Relaxed surfaces of CuIr7SnBi4Se11 (R3)

Miller indices refer to the conventional cell with roughly a = 8.9 Å, c = 21.3 Å. A slab's termination, or an adsorbate's site, needn't be the most stable one. Unless it was free, the lattice is the bulk crystal's, which may come from another functional.

A (01-12) slab (8 Bi, 2 Cu, 14 Ir, 22 Se and 2 Sn atoms), relaxed in r2SCAN+rVV10 with the first 24 atoms held:
48
Lattice="8.7344 0 0 0 8.8462 0 0 0 25.4282" pbc="T T F"
Se 6.67 1.131 10.273
Se 1.244 2.317 10.273
Bi 2.363 5.567 10.351
Se 5.781 6.628 10.419
Ir 4.718 4.423 11
Cu 0.144 0 11.149
Ir 0.117 4.384 11.186
Ir 4.68 8.765 11.157
Se 6.766 3.19 11.785
Bi 3.453 2.203 11.864
Se 7.853 6.547 11.914
Se 2.477 7.746 11.983
Se 5.694 0 13.445
Se 0.265 1.168 13.504
Se 1.301 4.423 13.463
Bi 4.612 5.5 13.471
Ir 6.787 2.161 14.08
Ir 2.324 6.642 14.249
Ir 6.869 6.766 14.193
Ir 2.364 2.243 14.304
Se 4.609 3.206 14.942
Se 0.278 7.874 14.902
Sn 3.506 0 15.022
Bi 7.887 4.423 15.012
Bi 0.16 1.325 7.122
Se 5.639 0.118 7.164
Se 1.264 4.54 7.201
Se 4.523 5.797 7.382
Ir 2.321 6.627 7.983
Ir 6.575 2.184 8.165
Ir 2.328 2.523 8.168
Ir 6.547 6.82 8.233
Se 0.128 7.779 8.492
Bi 3.421 0.096 8.715
Se 4.536 3.48 8.657
Sn 7.77 4.489 8.731
Se 2.465 5.596 16.52
Se 5.808 6.734 16.534
Bi 6.923 1.147 16.629
Se 1.589 2.249 16.729
Ir 0.581 8.829 17.007
Cu 5.058 3.673 17.254
Ir 0.434 4.452 17.28
Ir 4.633 8.793 17.304
Se 2.558 7.659 17.936
Se 3.633 2.033 18.168
Se 7.203 3.344 18.244
Bi 8.047 6.744 18.164

A (01-12) slab (8 Bi, 2 Cu, 14 Ir, 22 Se and 2 Sn atoms), relaxed in r2SCAN+rVV10 with the first 24 atoms held:
48
Lattice="8.7344 0 0 0 8.8462 0 0 0 25.4237" pbc="T T F"
Se 5.556 0 10.42
Bi 0.132 1.076 10.428
Se 1.214 4.423 10.402
Se 4.52 5.591 10.461
Ir 2.307 6.584 11.037
Ir 6.579 2.219 11.206
Ir 2.389 2.343 11.151
Ir 6.619 6.667 11.261
Se 4.532 3.451 11.859
Se 0.13 7.629 11.899
Bi 3.407 0 11.969
Sn 7.761 4.423 11.979
Se 6.67 1.131 13.445
Se 1.244 2.317 13.445
Bi 2.363 5.567 13.523
Se 5.781 6.628 13.591
Ir 4.718 4.423 14.172
Cu 0.144 0 14.321
Ir 4.68 8.765 14.329
Ir 0.117 4.384 14.358
Bi 3.453 2.203 15.036
Se 6.766 3.19 14.957
Se 7.853 6.547 15.086
Se 2.477 7.746 15.155
Bi 6.6 1.019 7.19
Se 2.166 5.335 7.297
Se 5.373 6.681 7.286
Se 1.275 2.06 7.397
Ir 0.222 8.836 8.063
Ir 0.263 4.219 8.228
Cu 4.333 4.62 8.272
Ir 4.412 8.737 8.334
Bi 7.68 6.565 8.726
Se 2.246 7.544 8.652
Se 3.386 2.084 8.842
Se 6.725 3.246 8.857
Bi 4.602 5.461 16.711
Se 5.706 8.797 16.703
Se 1.223 4.399 16.772
Se 0.205 1.159 16.854
Ir 6.711 2.181 17.113
Ir 6.94 6.681 17.238
Ir 2.246 6.602 17.271
Ir 2.35 2.236 17.396
Sn 3.315 8.794 17.986
Se 4.579 3.085 18.074
Se 0.208 7.675 18.081
Bi 7.737 4.342 18.363

A (11-20) slab (12 Bi, 3 Cu, 21 Ir, 33 Se and 3 Sn atoms), relaxed in r2SCAN+rVV10 with the first 28 atoms held:
72
Lattice="8.7344 0 0 -0.2249 12.4296 0 0 0 27.9904" pbc="T T F"
Se 2.193 0.695 11.653
Se 4.35 3.851 11.669
Se 2.003 7.107 11.786
Se 4.202 10.025 11.914
Ir 0.108 0.095 12.847
Ir 8.534 6.281 12.805
Se 7.659 2.372 12.886
Bi 1.073 3.921 12.886
Cu 4.336 6.273 12.886
Se 7.52 8.569 12.886
Sn 0.974 10.146 12.886
Ir 4.016 12.339 12.886
Bi 4.348 2.38 13.963
Se 6.544 5.397 14.018
Bi 6.371 11.69 14.03
Se 4.215 8.628 14.054
Se 1.106 0.823 15.01
Ir 6.428 9.204 15.047
Ir 6.635 3.158 15.105
Bi 1.026 6.988 15.089
Ir 2.115 9.428 15.13
Se 2.953 11.758 15.092
Ir 2.091 3.103 15.229
Se 3.236 5.397 15.204
Se 6.448 6.909 16.076
Se -0.13 10.066 16.092
Se 6.482 0.893 16.209
Se -0.053 3.811 16.337
Se 6.211 0.985 7.206
Se 6.32 5.791 7.414
Bi 5.375 10.063 8.266
Se 3.175 2.27 8.403
Sn 5.593 3.329 8.363
Se 3.059 8.571 8.438
Ir 4.327 0.057 8.548
Ir 4.406 6.623 8.596
Ir 8.389 5.946 8.72
Cu 7.887 0.613 8.859
Bi 8.507 8.596 9.237
Se 0.024 2.74 9.436
Bi 2.133 5.513 9.575
Se 2.098 11.571 9.578
Ir 2.259 3.014 10.62
Bi 5.536 0.746 10.741
Ir 6.611 3.21 10.731
Se 5.324 7.102 10.679
Ir 2.119 9.361 10.667
Se 7.436 5.503 10.778
Ir 6.316 9.293 10.789
Se 7.529 11.571 10.778
Ir 4.246 0.14 17.242
Bi 5.296 10.197 17.242
Se 3.271 2.398 17.264
Sn 5.429 3.972 17.269
Ir 8.54 6.093 17.311
Ir 4.314 6.311 17.287
Se 3.17 8.576 17.251
Cu 8.67 0.018 17.394
Bi -0.054 8.556 18.426
Se -0.034 2.386 18.541
Se 1.985 11.847 18.504
Bi 2.122 5.609 18.82
Ir 2.334 9.637 19.204
Ir 2.235 2.95 19.298
Ir 6.522 3.195 19.446
Se 7.438 5.445 19.419
Se 5.416 6.918 19.425
Ir 6.295 9.285 19.489
Se 7.385 11.46 19.576
Bi 5.328 0.591 19.752
Se 4.32 3.264 20.452
Se 4.161 9.608 20.622

A (0001) slab (8 Bi, 2 Cu, 14 Ir, 22 Se and 2 Sn atoms), relaxed in r2SCAN+rVV10 with the first 19 atoms held:
48
Lattice="8.8462 0 0 -4.4231 7.661 0 0 0 29.094" pbc="T T F"
Se 0 5.107 11.619
Bi 6.626 0.039 12.512
Bi 1.144 1.903 12.512
Bi 5.5 5.719 12.512
Se 3.323 0.513 13.374
Se 6.741 2.621 13.374
Se 3.206 4.527 13.374
Sn 0 5.107 14.316
Ir -0.039 2.54 14.822
Cu 4.423 2.554 14.778
Ir -2.204 6.425 14.822
Ir 2.243 6.357 14.822
Se 0 0 15.193
Se 5.591 0.573 16.057
Se 2.124 2.532 16.057
Se 5.554 4.556 16.057
Se -1.233 3.273 16.864
Se 2.205 4.957 16.864
Se -0.972 7.093 16.864
Sn 0 0 7.349
Se 4.423 2.554 7.677
Ir 2.279 1.317 8.023
Ir 6.566 1.315 8.023
Ir 4.424 5.029 8.023
Se 1.219 3.191 8.942
Se -2.269 5.01 8.942
Se 1.05 7.121 8.942
Se -0.946 1.975 9.806
Se 3.186 5.854 9.806
Se -2.24 7.493 9.806
Bi 4.423 2.554 10.617
Ir 0 0 10.974
Ir -2.084 3.814 11.069
Ir 2.162 3.95 11.069
Ir -0.078 7.559 11.069
Bi 0 0 17.857
Ir 0 5.107 18.032
Ir 2.336 1.306 18.165
Ir 6.547 1.371 18.165
Ir 4.386 4.985 18.165
Se 4.423 2.554 18.865
Bi 1.107 3.251 19.693
Bi -2.161 5.077 19.693
Bi 1.054 6.994 19.693
Se 2.365 0.13 20.398
Se 7.551 1.983 20.398
Se 3.353 5.548 20.398
Cu 0 0 20.766

A (10-11) slab (8 Bi, 2 Cu, 14 Ir, 22 Se and 2 Sn atoms), relaxed in r2SCAN+rVV10 with the first 21 atoms held:
48
Lattice="8.7344 0 0 -4.2547 7.6281 0 0 0 28.8577" pbc="T T F"
Se 4.532 5.04 11.561
Ir 2.389 3.82 12.054
Ir -4.016 7.488 12.111
Ir 6.579 3.793 12.187
Ir 0.117 7.617 12.251
Bi 0.132 2.497 12.666
Se 1.244 5.675 13.405
Se 5.556 1.867 13.539
Se -1.969 7.413 13.571
Bi 3.407 3.129 14.437
Se -2.064 4.987 14.371
Bi 3.453 6.904 14.42
Se 0.13 2.366 15.388
Ir 2.307 1.057 15.74
Ir 6.619 1.288 15.803
Cu 0.144 5.045 15.801
Ir 4.68 5.004 15.872
Se 4.52 0.013 16.215
Se -3.041 6.915 17.132
Se 5.781 3.164 17.185
Se 2.477 5.087 17.181
Bi 8.336 0.255 7.316
Se 0.104 7.268 7.88
Ir 2.312 6.237 8.564
Ir -2.169 6.597 8.604
Se 4.548 5.261 8.797
Ir 0.138 2.306 8.998
Cu 4.74 1.594 9.08
Se 6.69 2.68 9.912
Se 1.216 4.391 9.856
Se 1.313 0.618 10.03
Sn -0.943 5.697 10.801
Bi 2.363 7.626 10.792
Se 3.397 1.843 10.983
Bi 2.353 2.512 18.021
Sn 7.731 0.589 18.079
Se -0.87 4.355 18.126
Se 0.289 7.566 18.819
Ir -1.855 6.385 19.17
Ir 4.711 2.418 19.311
Ir 0.084 2.524 19.449
Ir 2.326 6.275 19.422
Bi 4.661 5.061 19.887
Se 1.341 0.569 20.574
Se 6.747 2.243 20.797
Se 1.319 4.257 20.9
Se 2.351 7.56 21.47
Bi 3.225 2.305 21.559
